Relaxed surfaces of Fe4CoNi2 (R-3m)

Miller indices refer to the conventional cell with roughly a = 4.0 Å, c = 17.3 Å. A slab's termination, or an adsorbate's site, needn't be the most stable one. Unless it was free, the lattice is the bulk crystal's, which may come from another functional.

A (0001) slab (2 Co, 8 Fe and 4 Ni atoms, net moment 30.9 μB), relaxed in r2SCAN:
14
Lattice="4.0231 0 0 -2.0115 3.4841 0 0 0 24.7855" pbc="T T F"
Fe 0 0 7.243
Ni 0 2.323 8.015
Fe 2.012 1.161 8.548
Co 0 0 9.556
Fe 0 2.323 10.392
Ni 2.012 1.161 11.096
Fe 0 0 12.004
Fe 0 2.323 12.782
Ni 2.012 1.161 13.689
Fe 0 0 14.394
Co 0 2.323 15.23
Fe 2.012 1.161 16.237
Ni 0 0 16.771
Fe 0 2.323 17.543

A (10-17) slab (6 Co, 24 Fe and 12 Ni atoms, net moment 90.8 μB), relaxed in r2SCAN:
42
Lattice="4.0231 0 0 -2.0115 9.9369 0 0 0 24.2365" pbc="T T F"
Fe 2.012 7.083 7.005
Fe 2.012 9.888 7.026
Fe 0 2.768 7.079
Fe 2.012 4.292 7.123
Ni 2.012 1.368 7.211
Ni 0 5.688 7.228
Co 0 8.491 7.216
Ni 2.012 8.507 9.048
Co 0 1.38 9.09
Fe 2.012 2.835 9.067
Fe 2.012 5.673 9.098
Fe 0 7.083 9.113
Fe 0 9.889 9.109
Ni 0 4.179 9.162
Ni 2.012 1.424 11.063
Fe 0 2.791 11.122
Co 2.012 4.236 11.11
Fe 0 5.656 11.113
Fe 0 8.51 11.124
Fe 2.012 9.903 11.118
Ni 2.012 7.065 11.151
Fe 0 1.42 13.118
Fe 2.012 2.813 13.113
Ni 0 4.258 13.086
Fe 2.012 5.667 13.124
Co 0 7.087 13.126
Fe 2.012 8.532 13.114
Ni 0 9.899 13.173
Co 0 0.006 15.147
Fe 2.012 1.434 15.128
Fe 2.012 4.24 15.123
Fe 0 5.65 15.138
Ni 2.012 7.144 15.075
Ni 0 2.816 15.188
Fe 0 8.488 15.17
Ni 2.012 0.018 17.025
Co 2.012 2.832 17.021
Ni 2.012 5.635 17.009
Fe 0 7.031 17.114
Fe 0 1.435 17.211
Fe 0 4.24 17.232
Fe 2.012 8.555 17.157

A (11-20) slab (6 Co, 24 Fe and 12 Ni atoms, net moment 90.8 μB), relaxed in r2SCAN:
42
Lattice="6.1684 0 0 -2.6238 6.4553 0 0 0 24.1976" pbc="T T F"
Fe 4.568 1.84 7.007
Fe -1.024 4.615 7.007
Fe 2.231 0.933 7.072
Fe 1.313 5.523 7.072
Co 0 0 7.173
Ni 0.604 2.809 7.19
Ni 2.941 3.646 7.19
Ni 4.242 0.494 9.058
Fe 0.32 1.377 9.071
Fe 2.585 2.276 9.093
Co -1.312 3.228 9.071
Fe 0.96 4.179 9.093
Fe 3.225 5.078 9.071
Ni -0.697 5.961 9.058
Co 0 0 11.097
Fe 2.278 0.918 11.092
Fe 4.524 1.844 11.09
Ni 0.599 2.744 11.091
Ni 2.946 3.711 11.091
Fe -0.98 4.612 11.09
Fe 1.267 5.538 11.092
Ni 4.258 0.483 13.106
Fe 0.332 1.384 13.108
Fe 2.579 2.31 13.106
Co -1.312 3.228 13.1
Fe 0.966 4.145 13.106
Fe 3.212 5.071 13.108
Ni -0.713 5.972 13.106
Co 0 0 15.127
Fe 2.271 0.952 15.105
Fe 4.537 1.85 15.126
Ni 0.615 2.733 15.14
Ni 2.93 3.722 15.14
Fe -0.992 4.605 15.126
Fe 1.273 5.504 15.105
Ni 4.253 0.418 17.007
Co -1.312 3.228 17.024
Ni -0.708 6.037 17.007
Fe 2.625 2.295 17.125
Fe 0.919 4.16 17.125
Fe 0.288 1.388 17.19
Fe 3.257 5.068 17.19

A (10-14) slab (4 Co, 16 Fe and 8 Ni atoms, net moment 60.3 μB), relaxed in r2SCAN:
28
Lattice="4.0231 0 0 0 7.3644 0 0 0 24.5468" pbc="T T F"
Fe 0 4.211 7.175
Ni 2.012 5.497 7.669
Fe 0 6.848 7.757
Co 2.012 0.76 8.313
Fe 0 2.104 8.527
Ni 2.012 3.442 8.917
Fe 0 4.915 9.395
Fe 2.012 6.293 9.822
Ni 0 0.274 10.118
Fe 2.012 1.62 10.511
Co 0 2.976 10.901
Fe 2.012 4.34 11.276
Ni 0 5.681 11.754
Fe 2.012 7.083 12.104
Fe 0 1.053 12.443
Ni 2.012 2.455 12.793
Fe 0 3.795 13.271
Co 2.012 5.16 13.646
Fe 0 6.516 14.036
Ni 2.012 0.497 14.429
Fe 0 1.842 14.725
Fe 2.012 3.221 15.152
Ni 0 4.693 15.629
Fe 2.012 6.031 16.02
Co 0 0.011 16.234
Fe 2.012 1.288 16.79
Ni 0 2.639 16.878
Fe 2.012 3.924 17.372

A (10-11) slab (6 Co, 24 Fe and 12 Ni atoms, net moment 91.9 μB), relaxed in r2SCAN:
42
Lattice="4.0231 0 0 0 11.6624 0 0 0 24.3828" pbc="T T F"
Co 0 0.008 7.239
Fe 2.012 3.436 7.738
Fe 0 9.266 7.689
Fe 0 6.73 8.079
Fe 2.012 1.023 8.169
Ni 2.012 10.343 8.535
Ni 0 4.454 8.682
Ni 2.012 7.871 8.816
Ni 0 2.068 8.944
Fe 2.012 5.527 9.373
Fe 0 11.355 9.526
Fe 2.012 3.104 10.049
Fe 0 8.926 9.978
Co 0 6.537 10.443
Co 2.012 0.707 10.546
Fe 0 4.129 11.011
Fe 2.012 9.961 10.971
Fe 2.012 7.588 11.372
Fe 0 1.758 11.453
Ni 2.012 5.221 11.869
Ni 0 11.042 11.944
Ni 0 8.534 12.439
Ni 2.012 2.692 12.513
Fe 0 6.155 12.929
Fe 2.012 0.325 13.011
Fe 0 3.784 13.372
Fe 2.012 9.614 13.412
Co 2.012 7.206 13.837
Co 0 1.376 13.94
Fe 2.012 4.809 14.334
Fe 0 10.65 14.405
Fe 0 8.22 14.856
Fe 2.012 2.386 15.01
Ni 0 5.845 15.438
Ni 2.012 0.042 15.567
Ni 0 3.459 15.701
Ni 2.012 9.233 15.848
Fe 2.012 6.89 16.214
Fe 0 1.183 16.304
Fe 2.012 4.477 16.644
Fe 0 10.309 16.693
Co 0 7.905 17.144

A (0 1 -1 14) slab (9 Co, 36 Fe and 18 Ni atoms, net moment 137.2 μB), relaxed in r2SCAN:
63
Lattice="4.0231 0 0 0 17.2339 0 0 0 23.4726" pbc="T T F"
Fe 0 0.054 7.189
Fe 0 4.919 7.168
Fe 0 7.488 7.17
Fe 0 12.32 7.175
Co 0 14.744 7.21
Ni 0 2.509 7.347
Ni 0 9.905 7.325
Fe 2.012 13.893 8.124
Fe 2.012 1.565 8.178
Ni 2.012 6.532 8.195
Fe 2.012 8.982 8.16
Ni 2.012 16.35 8.173
Fe 2.012 4.04 8.281
Co 2.012 11.459 8.283
Fe 0 0.785 9.41
Fe 0 5.704 9.373
Co 0 8.156 9.422
Ni 0 13.101 9.397
Fe 0 15.553 9.378
Fe 0 10.655 9.477
Ni 0 3.299 9.573
Ni 2.012 9.762 10.524
Fe 2.012 14.716 10.538
Fe 2.012 2.402 10.554
Co 2.012 4.89 10.596
Fe 2.012 7.331 10.559
Fe 2.012 12.279 10.59
Ni 2.012 17.189 10.607
Co 0 1.598 11.736
Ni 0 6.506 11.7
Fe 0 8.985 11.738
Fe 0 11.445 11.735
Fe 0 16.352 11.687
Fe 0 4.079 11.786
Ni 0 13.924 11.773
Fe 2.012 0.795 12.919
Ni 2.012 3.241 12.866
Fe 2.012 5.715 12.934
Fe 2.012 8.151 12.883
Ni 2.012 10.668 12.948
Fe 2.012 13.1 12.914
Co 2.012 15.541 12.877
Ni 0 17.132 13.899
Fe 0 9.776 13.996
Fe 0 2.411 14.063
Fe 0 4.878 14.095
Ni 0 7.329 14.076
Co 0 12.275 14.051
Fe 0 14.726 14.099
Co 2.012 8.971 15.19
Fe 2.012 16.391 15.192
Fe 2.012 1.632 15.294
Ni 2.012 4.081 15.3
Fe 2.012 6.537 15.349
Fe 2.012 11.449 15.313
Ni 2.012 13.898 15.278
Ni 0 0.687 16.126
Ni 0 10.526 16.147
Fe 0 3.142 16.284
Co 0 5.687 16.263
Fe 0 8.11 16.298
Fe 0 12.943 16.303
Fe 0 15.512 16.305

A (21-37) slab (9 Co, 36 Fe and 18 Ni atoms, net moment 137.9 μB), relaxed in r2SCAN:
63
Lattice="8.3916 0 0 -1.6411 8.2296 0 0 0 23.4641" pbc="T T F"
Fe 4.349 0.287 7.105
Fe 5.769 4.932 7.146
Fe 1.159 3.817 7.166
Co 1.942 6.233 7.219
Fe 6.422 7.381 7.152
Ni 0.467 1.452 7.29
Ni 4.99 2.609 7.315
Fe 7.199 2.94 8.133
Fe 2.671 1.79 8.173
Ni 3.328 4.153 8.206
Ni -0.455 5.288 8.153
Fe 4.11 6.478 8.155
Fe 0.292 7.634 8.165
Co 6.466 0.583 8.275
Fe 0.24 0.773 9.432
Co 0.97 3.143 9.414
Fe 5.535 4.306 9.4
Fe 1.69 5.488 9.394
Ni 6.232 6.687 9.424
Ni 2.467 7.815 9.378
Fe 4.79 1.94 9.473
Ni 7.003 2.157 10.533
Fe -0.708 4.53 10.546
Ni 2.363 1.014 10.568
Fe 3.143 3.333 10.555
Co 3.864 5.687 10.558
Fe 0.037 6.86 10.552
Fe 4.579 8.045 10.583
Co 0 0 11.732
Fe 0.728 2.366 11.743
Ni 1.481 4.683 11.702
Fe 6.023 5.863 11.721
Fe 2.182 7.065 11.704
Fe 4.568 1.164 11.76
Ni 5.27 3.547 11.762
Fe 2.171 0.185 12.881
Fe 6.713 1.37 12.912
Co 2.887 2.542 12.906
Fe 7.458 3.699 12.918
Fe 3.607 4.896 12.909
Ni -0.252 6.073 12.932
Ni 4.388 7.216 12.896
Ni 0.518 1.543 14.04
Fe 1.96 6.289 13.991
Fe 6.51 7.457 14.032
Ni 4.284 0.414 14.086
Fe 5.06 2.742 14.07
Fe 1.215 3.923 14.064
Co 5.781 5.086 14.05
Co 0.285 7.646 15.189
Fe 6.458 0.596 15.299
Fe 2.641 1.752 15.309
Ni 7.206 2.942 15.311
Ni 3.422 4.077 15.258
Fe -0.449 5.29 15.331
Fe 4.08 6.44 15.291
Ni 1.76 5.62 16.149
Co 4.809 1.997 16.245
Ni 6.283 6.778 16.174
Fe 0.329 0.848 16.312
Fe 0.982 3.297 16.318
Fe 5.591 4.412 16.298
Fe 2.401 7.942 16.359

A (10-10) slab (9 Co, 36 Fe and 18 Ni atoms, net moment 137 μB), relaxed in r2SCAN:
63
Lattice="4.0231 0 0 0 17.1432 0 0 0 23.4308" pbc="T T F"
Fe 0 2.311 7.12
Fe 0 4.842 7.115
Fe 0 12.082 7.107
Fe 0 14.594 7.216
Co 0 17.083 7.209
Ni 0 7.264 7.258
Ni 0 9.681 7.273
Fe 2.012 0.841 8.105
Fe 2.012 3.327 8.132
Ni 2.012 13.042 8.089
Co 2.012 5.717 8.226
Fe 2.012 8.181 8.159
Fe 2.012 10.647 8.159
Ni 2.012 15.529 8.243
Ni 0 1.597 9.393
Ni 0 4.116 9.369
Fe 0 6.542 9.412
Co 0 11.429 9.393
Fe 0 13.855 9.401
Fe 0 16.342 9.379
Fe 0 8.952 9.456
Fe 2.012 2.468 10.514
Fe 2.012 4.905 10.531
Ni 2.012 9.855 10.548
Fe 2.012 12.282 10.524
Co 2.012 0.017 10.551
Ni 2.012 7.321 10.584
Fe 2.012 14.7 10.551
Fe 0 0.825 11.713
Fe 0 3.25 11.678
Co 0 5.714 11.715
Fe 0 10.604 11.717
Ni 0 15.564 11.681
Fe 0 8.179 11.753
Ni 0 13.008 11.75
Ni 2.012 4.107 12.846
Ni 2.012 1.574 12.883
Fe 2.012 6.524 12.899
Fe 2.012 8.961 12.917
Co 2.012 11.412 12.88
Fe 2.012 13.872 12.879
Fe 2.012 16.289 12.907
Co 0 0 14.038
Fe 0 2.477 13.975
Fe 0 4.887 14.019
Ni 0 9.832 14.038
Fe 0 14.717 14.03
Ni 0 7.312 14.062
Fe 0 12.23 14.052
Co 2.012 5.712 15.205
Ni 2.012 13.043 15.188
Fe 2.012 0.781 15.272
Fe 2.012 3.247 15.272
Fe 2.012 8.102 15.299
Fe 2.012 10.588 15.326
Ni 2.012 15.53 15.342
Ni 0 1.748 16.158
Ni 0 4.165 16.172
Co 0 11.489 16.222
Fe 0 13.978 16.215
Fe 0 6.587 16.316
Fe 0 9.117 16.311
Fe 0 16.49 16.323

A (11-23) slab (6 Co, 24 Fe and 12 Ni atoms, net moment 91.9 μB), relaxed in r2SCAN:
42
Lattice="6.1684 0 0 1.3119 6.8435 0 0 0 25.2643" pbc="T T F"
Fe 2.484 4.46 7.213
Ni 2.887 1.973 7.53
Fe 4.564 6.313 7.616
Co 4.74 3.88 7.988
Fe 5.151 1.406 8.082
Ni 6.753 5.791 8.413
Fe 0.871 3.345 8.634
Fe 1.234 0.886 8.861
Ni 2.954 5.403 9.276
Fe 3.189 2.962 9.536
Co 3.539 0.511 9.775
Fe 5.197 4.922 10.063
Ni 5.441 2.462 10.295
Fe 5.822 0.051 10.577
Fe 1.264 4.467 10.854
Ni 1.622 2.02 11.123
Fe 3.222 6.486 11.419
Co 3.547 4.057 11.69
Fe 3.875 1.63 11.968
Ni 5.455 6.061 12.229
Fe 5.829 3.608 12.491
Fe 6.117 1.197 12.773
Ni 1.634 5.588 13.036
Fe 1.902 3.175 13.297
Co 2.231 0.748 13.575
Fe 3.867 5.162 13.846
Ni 4.155 2.785 14.141
Fe 4.513 0.338 14.41
Fe 6.124 4.754 14.688
Ni 6.505 2.343 14.97
Fe 1.893 6.727 15.201
Co 2.239 4.294 15.489
Fe 2.588 1.843 15.729
Ni 4.135 6.245 15.989
Fe 4.543 3.919 16.403
Fe 4.907 1.46 16.631
Ni 6.504 5.858 16.852
Fe 6.795 3.399 17.182
Co 1.037 0.925 17.276
Fe 2.525 5.335 17.648
Ni 2.89 2.832 17.734
Fe 3.294 0.345 18.051

A (20-25) slab (7 Co, 28 Fe and 14 Ni atoms, net moment 107.7 μB), relaxed in r2SCAN with the first 18 atoms held:
49
Lattice="4.0231 0 0 -2.0115 12.8194 0 0 0 24.8114" pbc="T T F"
Fe 2.012 10.975 10.612
Fe 0 2.848 10.833
Fe 0 7.507 11.072
Fe 0 12.199 11.293
Ni 2.012 4.043 11.529
Co 2.012 8.777 11.729
Ni 0 0.692 11.929
Fe 0 5.354 12.165
Fe 0 10.047 12.387
Fe 2.012 1.886 12.625
Fe 2.012 6.579 12.846
Ni 2.012 11.242 13.082
Co 0 3.156 13.282
Ni 0 7.89 13.482
Fe 0 12.553 13.719
Fe 2.012 4.426 13.94
Fe 2.012 9.085 14.178
Fe 0 0.958 14.399
Co 0 0.059 7.209
Ni 0 4.773 7.537
Fe 0 9.378 7.65
Fe 2.012 1.347 7.806
Fe 2.012 6.09 7.892
Fe 2.012 10.709 8.241
Ni 0 2.493 8.452
Co 0 7.194 8.696
Ni 0 11.947 8.688
Fe 2.012 3.801 8.945
Fe 2.012 8.451 9.16
Fe 0 0.321 9.512
Fe 0 5.005 9.776
Ni 0 9.668 9.978
Co 2.012 1.598 10.173
Ni 2.012 6.299 10.344
Ni 0 5.624 14.667
Co 0 10.343 14.848
Ni 2.012 2.283 15.015
Fe 2.012 6.931 15.237
Fe 2.012 11.613 15.58
Fe 0 3.45 15.872
Ni 2.012 0.007 16.136
Fe 0 8.151 16.078
Co 2.012 4.743 16.31
Ni 2.012 9.457 16.539
Fe 0 1.141 16.83
Fe 0 5.839 17.109
Fe 0 10.668 17.17
Fe 2.012 2.522 17.32
Ni 2.012 7.171 17.467
